Relaxed structures from a DFT study of Ni on Rh's site at the 1/2⟨110⟩ 60° dislocation in Rh (Fm-3m)

They can include metastable forms and reference structures, such as a clean host or a free molecule. Learned potentials proposed many of the starting structures, and made any amorphous part.

The defect in the dipole's cell (NiRh629), relaxed in PBEsol with the first 423 atoms held:
630
Lattice="40.6923 0 -0.6684 1.2043 26.2167 0.6924 0 0 8.0214" pbc="T T T"
Rh 19.523 1.009 -0.283
Rh 24.29 0.858 -0.246
Rh 25.884 3.016 -0.175
Rh 21.156 3.115 -0.21
Rh 22.783 5.244 -0.15
Rh 38.204 7.618 -0.202
Rh 30.61 3.037 -0.112
Rh 35.337 3.162 -0.056
Rh 27.461 5.187 -0.125
Rh 32.133 5.243 -0.098
Rh 36.815 5.379 -0.078
Rh 24.398 7.395 -0.107
Rh 29.011 7.377 -0.102
Rh 19.806 7.525 -0.113
Rh 33.62 7.463 -0.122
Rh 25.966 9.565 -0.075
Rh 21.406 9.667 -0.066
Rh 40.088 3.338 0.003
Rh 22.964 11.813 -0.026
Rh 23.121 18.385 0.141
Rh 2.021 7.829 0.24
Rh 22.22 22.829 0.285
Rh 23.88 24.935 0.37
Rh 0.868 5.543 0.703
Rh 2.701 1.299 0.774
Rh 7.524 1.367 0.937
Rh 4.237 3.482 0.891
Rh 17.13 1.117 1.041
Rh 12.33 1.321 1.006
Rh 9.119 3.534 1.036
Rh 40.47 7.722 1.049
Rh 26.672 0.838 1.121
Rh 21.91 0.917 1.071
Rh 23.523 3.05 1.142
Rh 18.78 3.206 1.115
Rh 13.991 3.427 1.091
Rh 5.761 5.64 1.101
Rh 28.246 3.013 1.191
Rh 25.124 5.201 1.198
Rh 29.797 5.202 1.227
Rh 20.435 5.313 1.179
Rh 34.471 5.305 1.249
Rh 15.682 5.508 1.171
Rh 10.679 5.668 1.161
Rh 22.096 7.448 1.227
Rh 26.704 7.371 1.234
Rh 31.317 7.41 1.23
Rh 35.918 7.533 1.186
Rh 17.535 7.624 1.223
Rh 13.092 7.872 1.235
Rh 32.972 3.09 1.255
Rh 37.709 3.246 1.306
Rh 39.172 5.462 1.281
Rh 8.712 7.89 1.279
Rh 23.683 9.601 1.267
Rh 19.139 9.757 1.275
Rh 14.644 9.988 1.295
Rh 10.167 10.113 1.344
Rh 25.233 11.763 1.299
Rh 20.701 11.896 1.32
Rh 16.198 12.118 1.341
Rh 4.257 7.856 1.431
Rh 5.706 10.07 1.444
Rh 7.198 12.293 1.428
Rh 11.697 12.292 1.371
Rh 22.263 14.033 1.359
Rh 17.765 14.255 1.383
Rh 13.247 14.443 1.402
Rh 8.709 14.504 1.432
Rh 19.325 16.389 1.43
Rh 14.805 16.59 1.442
Rh 2.382 25.305 1.436
Rh 2.685 12.212 1.54
Rh 4.172 14.444 1.496
Rh 5.676 16.668 1.478
Rh 10.244 16.691 1.451
Rh 20.916 18.511 1.486
Rh 16.405 18.732 1.489
Rh 7.199 18.879 1.478
Rh 11.812 18.861 1.483
Rh 22.987 20.644 1.546
Rh 18.137 20.854 1.539
Rh 4.077 21.012 1.474
Rh 13.427 21.012 1.526
Rh 8.749 21.069 1.501
Rh 5.6 23.218 1.488
Rh 7.151 25.407 1.544
Rh 1.209 9.975 1.613
Rh 19.818 22.943 1.608
Rh 15.054 23.141 1.586
Rh 10.326 23.24 1.551
Rh 11.919 25.398 1.622
Rh 21.478 25.03 1.687
Rh 16.687 25.248 1.658
Rh 0.304 1.219 2.051
Rh 1.797 3.434 2.077
Rh 5.11 1.342 2.204
Rh 9.931 1.367 2.315
Rh 6.673 3.512 2.323
Rh 3.327 5.594 2.303
Rh 24.29 0.858 2.428
Rh 19.523 1.009 2.391
Rh 14.732 1.227 2.363
Rh 16.392 3.313 2.441
Rh 11.568 3.517 2.406
Rh 25.884 3.016 2.499
Rh 21.156 3.115 2.464
Rh 22.783 5.244 2.524
Rh 27.461 5.187 2.549
Rh 18.073 5.403 2.511
Rh 13.223 5.612 2.504
Rh 8.193 5.663 2.482
Rh 38.204 7.618 2.472
Rh 30.61 3.037 2.562
Rh 35.337 3.162 2.617
Rh 32.133 5.243 2.576
Rh 36.815 5.379 2.596
Rh 24.398 7.395 2.567
Rh 29.011 7.377 2.572
Rh 19.806 7.525 2.561
Rh 33.62 7.463 2.552
Rh 15.296 7.746 2.563
Rh 10.905 7.923 2.589
Rh 25.966 9.565 2.599
Rh 21.406 9.667 2.608
Rh 16.886 9.868 2.619
Rh 22.964 11.813 2.648
Rh 40.088 3.338 2.677
Rh 6.492 7.859 2.666
Rh 7.936 10.096 2.723
Rh 12.404 10.082 2.652
Rh 18.446 12.002 2.666
Rh 13.949 12.223 2.691
Rh 9.446 12.31 2.731
Rh 20.013 14.139 2.709
Rh 15.511 14.36 2.73
Rh 4.946 12.263 2.812
Rh 6.442 14.485 2.795
Rh 10.978 14.492 2.751
Rh 21.568 16.268 2.755
Rh 17.072 16.499 2.775
Rh 7.96 16.694 2.798
Rh 12.528 16.655 2.783
Rh 23.121 18.385 2.815
Rh 18.676 18.633 2.826
Rh 4.893 18.845 2.82
Rh 14.114 18.809 2.823
Rh 9.506 18.885 2.816
Rh 6.413 21.054 2.822
Rh 3.238 23.165 2.794
Rh 4.764 25.371 2.82
Rh 2.021 7.829 2.913
Rh 3.464 10.04 2.855
Rh 20.527 20.749 2.879
Rh 15.775 20.943 2.871
Rh 11.086 21.055 2.852
Rh 17.43 23.051 2.935
Rh 7.963 23.243 2.859
Rh 12.687 23.206 2.908
Rh 9.538 25.418 2.928
Rh 22.22 22.829 2.959
Rh 23.88 24.935 3.044
Rh 19.08 25.14 3.009
Rh 14.3 25.339 2.979
Rh 2.701 1.299 3.447
Rh 0.868 5.543 3.376
Rh 7.524 1.367 3.611
Rh 4.237 3.482 3.565
Rh 21.91 0.917 3.744
Rh 17.13 1.117 3.714
Rh 12.33 1.321 3.679
Rh 9.119 3.534 3.71
Rh 40.47 7.722 3.722
Rh 26.672 0.838 3.795
Rh 23.523 3.05 3.816
Rh 18.78 3.206 3.788
Rh 13.991 3.427 3.765
Rh 15.682 5.508 3.845
Rh 5.761 5.64 3.775
Rh 10.679 5.668 3.835
Rh 28.247 3.013 3.864
Rh 32.972 3.09 3.929
Rh 25.124 5.201 3.871
Rh 29.797 5.202 3.901
Rh 20.435 5.313 3.852
Rh 34.471 5.305 3.923
Rh 22.096 7.448 3.901
Rh 26.704 7.371 3.908
Rh 31.317 7.41 3.904
Rh 35.918 7.533 3.86
Rh 17.535 7.624 3.897
Rh 13.092 7.872 3.909
Rh 23.683 9.601 3.941
Rh 19.139 9.757 3.949
Rh 37.709 3.246 3.98
Rh 39.172 5.462 3.955
Rh 8.712 7.89 3.953
Rh 14.644 9.988 3.969
Rh 10.167 10.113 4.018
Rh 25.233 11.763 3.972
Rh 20.7 11.896 3.994
Rh 16.198 12.118 4.015
Rh 11.697 12.292 4.044
Rh 22.263 14.033 4.033
Rh 4.257 7.856 4.105
Rh 5.706 10.07 4.117
Rh 7.198 12.293 4.102
Rh 17.765 14.255 4.057
Rh 13.247 14.443 4.076
Rh 8.709 14.504 4.106
Rh 19.325 16.389 4.104
Rh 14.805 16.59 4.116
Rh 10.244 16.691 4.125
Rh 4.077 21.012 4.148
Rh 2.382 25.305 4.11
Rh 2.685 12.212 4.213
Rh 4.172 14.444 4.17
Rh 5.676 16.668 4.152
Rh 20.916 18.511 4.16
Rh 16.405 18.732 4.162
Rh 7.199 18.879 4.152
Rh 11.812 18.861 4.156
Rh 22.987 20.644 4.22
Rh 18.137 20.854 4.213
Rh 13.427 21.012 4.2
Rh 8.749 21.069 4.175
Rh 5.6 23.218 4.161
Rh 10.326 23.24 4.225
Rh 7.151 25.407 4.217
Rh 1.209 9.975 4.286
Rh 19.818 22.943 4.282
Rh 15.054 23.141 4.26
Rh 16.687 25.248 4.332
Rh 11.919 25.398 4.295
Rh 21.478 25.03 4.36
Rh 0.304 1.219 4.725
Rh 1.797 3.434 4.751
Rh 5.11 1.342 4.877
Rh 14.732 1.227 5.036
Rh 9.931 1.367 4.989
Rh 6.672 3.512 4.996
Rh 3.327 5.594 4.977
Rh 24.29 0.858 5.102
Rh 19.523 1.009 5.065
Rh 21.156 3.115 5.138
Rh 16.392 3.313 5.115
Rh 11.568 3.517 5.079
Rh 38.204 7.618 5.146
Rh 25.884 3.016 5.173
Rh 30.61 3.037 5.236
Rh 22.783 5.244 5.198
Rh 27.461 5.187 5.223
Rh 32.133 5.243 5.25
Rh 18.073 5.403 5.184
Rh 13.223 5.612 5.177
Rh 8.193 5.663 5.156
Rh 24.398 7.395 5.241
Rh 29.011 7.377 5.246
Rh 19.806 7.525 5.234
Rh 33.62 7.463 5.226
Rh 15.296 7.746 5.237
Rh 35.337 3.162 5.291
Rh 40.088 3.338 5.35
Rh 36.815 5.379 5.27
Rh 6.492 7.859 5.34
Rh 10.905 7.923 5.263
Rh 25.966 9.565 5.272
Rh 21.406 9.667 5.282
Rh 16.886 9.868 5.293
Rh 12.404 10.082 5.325
Rh 22.964 11.813 5.321
Rh 18.446 12.002 5.34
Rh 7.936 10.096 5.397
Rh 13.949 12.223 5.365
Rh 9.446 12.31 5.404
Rh 20.013 14.139 5.382
Rh 15.511 14.36 5.403
Rh 10.978 14.492 5.425
Rh 21.568 16.268 5.429
Rh 17.072 16.499 5.448
Rh 3.464 10.04 5.529
Rh 4.946 12.263 5.486
Rh 6.442 14.485 5.469
Rh 7.96 16.694 5.472
Rh 12.528 16.655 5.456
Rh 23.121 18.385 5.488
Rh 18.676 18.633 5.5
Rh 4.893 18.845 5.494
Rh 14.114 18.809 5.497
Rh 9.506 18.885 5.49
Rh 15.775 20.943 5.544
Rh 6.413 21.054 5.496
Rh 11.086 21.055 5.526
Rh 3.238 23.165 5.468
Rh 7.963 23.243 5.533
Rh 4.764 25.371 5.494
Rh 2.021 7.829 5.587
Rh 20.527 20.749 5.552
Rh 22.22 22.829 5.633
Rh 17.43 23.051 5.608
Rh 12.687 23.206 5.582
Rh 9.538 25.418 5.602
Rh 23.88 24.935 5.718
Rh 19.08 25.14 5.682
Rh 14.3 25.339 5.653
Rh 0.868 5.543 6.05
Rh 2.701 1.299 6.121
Rh 4.237 3.482 6.239
Rh 7.524 1.367 6.284
Rh 21.91 0.917 6.418
Rh 17.13 1.117 6.388
Rh 12.33 1.321 6.353
Rh 13.991 3.427 6.438
Rh 9.119 3.534 6.383
Rh 5.761 5.64 6.449
Rh 40.47 7.722 6.396
Rh 26.672 0.838 6.469
Rh 23.523 3.05 6.489
Rh 28.247 3.013 6.538
Rh 18.78 3.206 6.462
Rh 25.124 5.201 6.545
Rh 20.435 5.313 6.526
Rh 15.682 5.508 6.518
Rh 10.679 5.668 6.509
Rh 35.918 7.533 6.533
Rh 32.972 3.09 6.603
Rh 29.797 5.202 6.575
Rh 34.471 5.305 6.596
Rh 39.172 5.462 6.629
Rh 22.096 7.448 6.574
Rh 26.704 7.371 6.581
Rh 31.317 7.41 6.577
Rh 17.535 7.624 6.571
Rh 8.712 7.89 6.627
Rh 13.092 7.872 6.583
Rh 23.683 9.601 6.614
Rh 19.139 9.757 6.622
Rh 14.644 9.988 6.643
Rh 25.233 11.763 6.646
Rh 37.709 3.246 6.654
Rh 10.167 10.113 6.691
Rh 20.701 11.896 6.667
Rh 16.198 12.118 6.689
Rh 11.697 12.292 6.718
Rh 22.263 14.033 6.706
Rh 17.765 14.255 6.731
Rh 4.257 7.856 6.778
Rh 5.706 10.071 6.791
Rh 7.198 12.293 6.775
Rh 4.172 14.444 6.843
Rh 13.247 14.443 6.75
Rh 8.709 14.504 6.78
Rh 19.325 16.389 6.778
Rh 14.805 16.59 6.79
Rh 5.676 16.668 6.826
Rh 10.244 16.691 6.799
Rh 20.916 18.511 6.834
Rh 16.405 18.732 6.836
Rh 7.199 18.879 6.826
Rh 11.812 18.861 6.83
Rh 4.077 21.012 6.821
Rh 8.749 21.069 6.848
Rh 5.6 23.218 6.835
Rh 2.382 25.305 6.784
Rh 2.685 12.212 6.887
Rh 22.987 20.644 6.893
Rh 18.137 20.854 6.886
Rh 13.427 21.012 6.874
Rh 15.054 23.141 6.934
Rh 10.326 23.24 6.898
Rh 7.151 25.407 6.891
Rh 1.209 9.975 6.96
Rh 19.818 22.943 6.956
Rh 21.478 25.03 7.035
Rh 16.687 25.248 7.006
Rh 11.919 25.398 6.969
Rh 0.304 1.219 7.398
Rh 1.797 3.434 7.424
Rh 5.11 1.342 7.551
Rh 14.732 1.227 7.71
Rh 9.931 1.367 7.662
Rh 6.672 3.512 7.67
Rh 3.327 5.594 7.651
Rh 16.392 3.313 7.788
Rh 11.568 3.517 7.753
Rh 8.193 5.663 7.829
Rh 18.073 5.403 7.858
Rh 13.223 5.612 7.851
Rh 15.296 7.746 7.911
Rh 10.905 7.924 7.936
Rh 6.492 7.859 8.014
Rh 16.886 9.868 7.967
Rh 12.404 10.082 7.999
Rh 18.446 12.002 8.014
Rh 13.949 12.223 8.038
Rh 7.936 10.096 8.07
Rh 9.446 12.31 8.078
Rh 20.013 14.139 8.057
Rh 15.511 14.36 8.078
Rh 6.442 14.485 8.143
Rh 10.978 14.492 8.1
Rh 21.568 16.268 8.102
Rh 17.072 16.499 8.123
Rh 7.96 16.694 8.146
Rh 12.528 16.655 8.131
Rh 3.238 23.165 8.142
Rh 3.464 10.04 8.202
Rh 4.946 12.263 8.16
Rh 18.676 18.633 8.174
Rh 4.893 18.845 8.168
Rh 14.114 18.809 8.171
Rh 9.506 18.885 8.164
Rh 20.527 20.749 8.227
Rh 15.775 20.943 8.219
Rh 6.413 21.054 8.171
Rh 11.086 21.055 8.2
Rh 7.963 23.243 8.207
Rh 4.764 25.371 8.168
Rh 17.43 23.051 8.283
Rh 12.687 23.206 8.256
Rh 14.3 25.339 8.327
Rh 9.538 25.418 8.276
Rh 19.08 25.14 8.357
Rh 39.639 9.878 -0.299
Rh 29.058 0.848 -0.172
Rh 35.098 9.7 -0.168
Rh 36.579 11.949 -0.229
Rh 33.827 0.946 -0.064
Rh 30.535 9.589 -0.099
Rh 27.504 11.754 -0.052
Rh 32.039 11.813 -0.112
Rh 33.528 14.047 -0.149
Rh 38.597 1.121 0.005
Rh 24.516 13.965 0.009
Rh 29.019 13.968 -0.041
Rh 26.049 16.144 0.041
Rh 30.518 16.196 -0.048
Rh 32.002 18.421 0.001
Rh 27.507 18.364 0.108
Rh 25.527 20.588 0.219
Rh 30.447 20.614 0.274
Rh 27.088 22.721 0.341
Rh 28.684 24.889 0.436
Rh 31.969 22.768 0.473
Rh 33.507 24.949 0.597
Rh 35.321 20.662 0.673
Rh 36.794 22.898 0.698
Rh 38.29 25.121 0.697
Rh 40.081 20.874 0.782
Rh 41.563 23.091 0.762
Rh 40.324 14.306 0.942
Rh 38.695 18.635 0.908
Rh 38.845 12.043 1.033
Rh 37.263 16.376 1.011
Rh 37.373 9.781 1.112
Rh 35.792 14.119 1.103
Rh 31.446 0.882 1.226
Rh 32.818 9.635 1.211
Rh 34.31 11.873 1.174
Rh 31.272 14.002 1.25
Rh 32.762 16.234 1.219
Ni 34.189 18.407 1.154
Rh 36.208 1.029 1.309
Rh 28.251 9.563 1.253
Rh 29.772 11.777 1.261
Rh 26.768 13.947 1.326
Rh 28.282 16.163 1.34
Rh 23.81 16.174 1.402
Rh 29.731 18.4 1.403
Rh 1.111 16.556 1.547
Rh 25.311 18.332 1.468
Rh 2.588 18.792 1.496
Rh 28.013 20.591 1.573
Rh 24.64 22.739 1.645
Rh 32.883 20.624 1.714
Rh 29.533 22.743 1.722
Rh 26.278 24.889 1.735
Rh 31.098 24.911 1.838
Rh 34.401 22.802 1.962
Rh 35.899 25.027 1.994
Rh 37.717 20.785 2.094
Rh 39.187 23.004 2.07
Rh 40.687 25.219 2.068
Rh 40.982 18.722 2.193
Rh 41.111 12.137 2.288
Rh 39.529 16.474 2.272
Rh 36.39 18.531 2.3
Rh 39.64 9.878 2.375
Rh 36.579 11.949 2.446
Rh 38.058 14.212 2.355
Rh 35.001 16.278 2.445
Rh 29.058 0.848 2.502
Rh 35.098 9.699 2.506
Rh 33.528 14.045 2.523
Rh 33.826 0.946 2.61
Rh 30.535 9.588 2.574
Rh 27.503 11.753 2.621
Rh 32.039 11.812 2.562
Rh 29.018 13.965 2.632
Rh 30.512 16.188 2.624
Rh 38.598 1.122 2.679
Rh 24.516 13.965 2.682
Rh 26.049 16.143 2.715
Rh 31.959 18.402 2.66
Rh 3.392 16.621 2.842
Rh 27.506 18.365 2.784
Rh 1.737 20.95 2.799
Rh 1.901 14.385 2.884
Rh 25.526 20.588 2.892
Rh 30.437 20.613 2.946
Rh 27.088 22.721 3.015
Rh 31.964 22.765 3.141
Rh 28.684 24.889 3.11
Rh 35.332 20.701 3.338
Rh 33.506 24.948 3.269
Rh 36.806 22.91 3.373
Rh 41.563 23.091 3.435
Rh 38.297 25.127 3.371
Rh 40.08 20.875 3.453
Rh 40.324 14.306 3.616
Rh 38.68 18.638 3.569
Rh 38.845 12.042 3.707
Rh 37.259 16.38 3.681
Rh 37.373 9.783 3.787
Rh 34.308 11.87 3.848
Rh 35.792 14.121 3.776
Rh 34.187 18.422 3.815
Rh 31.446 0.88 3.899
Rh 28.251 9.562 3.927
Rh 32.818 9.635 3.884
Rh 29.77 11.772 3.935
Rh 31.268 13.994 3.924
Rh 32.752 16.217 3.888
Rh 36.209 1.03 3.983
Rh 26.768 13.946 4
Rh 28.281 16.16 4.014
Rh 23.811 16.175 4.076
Rh 25.313 18.333 4.142
Rh 29.73 18.398 4.075
Rh 1.111 16.556 4.221
Rh 2.588 18.792 4.17
Rh 28.007 20.592 4.248
Rh 24.64 22.739 4.319
Rh 32.862 20.655 4.394
Rh 29.53 22.743 4.397
Rh 26.278 24.888 4.408
Rh 31.097 24.908 4.51
Rh 34.404 22.811 4.638
Rh 39.189 23.006 4.745
Rh 35.9 25.03 4.667
Rh 40.689 25.22 4.742
Rh 37.726 20.79 4.769
Rh 39.528 16.473 4.943
Rh 40.971 18.721 4.865
Rh 39.64 9.877 5.049
Rh 41.111 12.137 4.961
Rh 38.059 14.211 5.027
Rh 36.431 18.53 4.997
Rh 36.576 11.959 5.119
Rh 35.003 16.285 5.124
Rh 29.059 0.847 5.176
Rh 30.534 9.588 5.249
Rh 35.099 9.701 5.18
Rh 32.039 11.813 5.236
Rh 33.527 14.045 5.198
Rh 33.827 0.947 5.284
Rh 27.503 11.753 5.296
Rh 29.018 13.965 5.306
Rh 30.514 16.19 5.299
Rh 31.963 18.411 5.333
Rh 38.599 1.123 5.353
Rh 24.516 13.965 5.356
Rh 26.051 16.144 5.389
Rh 3.392 16.621 5.516
Rh 27.516 18.363 5.459
Rh 1.735 20.949 5.473
Rh 1.901 14.384 5.558
Rh 25.527 20.588 5.567
Rh 30.438 20.614 5.62
Rh 27.088 22.721 5.689
Rh 31.963 22.77 5.818
Rh 28.684 24.888 5.784
Rh 33.505 24.95 5.944
Rh 35.343 20.707 6.014
Rh 36.808 22.913 6.047
Rh 38.298 25.128 6.045
Rh 40.084 20.876 6.129
Rh 41.563 23.091 6.11
Rh 40.324 14.306 6.29
Rh 38.692 18.636 6.254
Rh 38.845 12.043 6.38
Rh 37.263 16.374 6.353
Rh 37.373 9.782 6.459
Rh 34.309 11.871 6.523
Rh 35.791 14.124 6.453
Rh 34.2 18.429 6.518
Rh 31.446 0.882 6.574
Rh 28.251 9.563 6.602
Rh 32.818 9.635 6.558
Rh 29.77 11.773 6.608
Rh 31.269 13.996 6.598
Rh 32.755 16.223 6.567
Rh 36.209 1.03 6.657
Rh 26.768 13.947 6.674
Rh 23.81 16.175 6.749
Rh 28.284 16.162 6.69
Rh 25.311 18.333 6.815
Rh 29.74 18.402 6.762
Rh 2.586 18.792 6.843
Rh 1.111 16.556 6.894
Rh 28.012 20.592 6.921
Rh 24.64 22.739 6.993
Rh 32.873 20.657 7.065
Rh 29.533 22.743 7.072
Rh 26.278 24.888 7.082
Rh 31.097 24.91 7.187
Rh 34.406 22.809 7.314
Rh 35.9 25.028 7.342
Rh 37.722 20.787 7.444
Rh 39.189 23.005 7.419
Rh 40.687 25.22 7.416
Rh 40.982 18.722 7.54
Rh 41.111 12.137 7.635
Rh 39.529 16.473 7.618
Rh 38.059 14.211 7.701
Rh 36.441 18.517 7.674
Rh 35.003 16.292 7.809
Rh 1.737 20.95 8.147
Rh 1.901 14.385 8.231
Rh 3.392 16.621 8.19
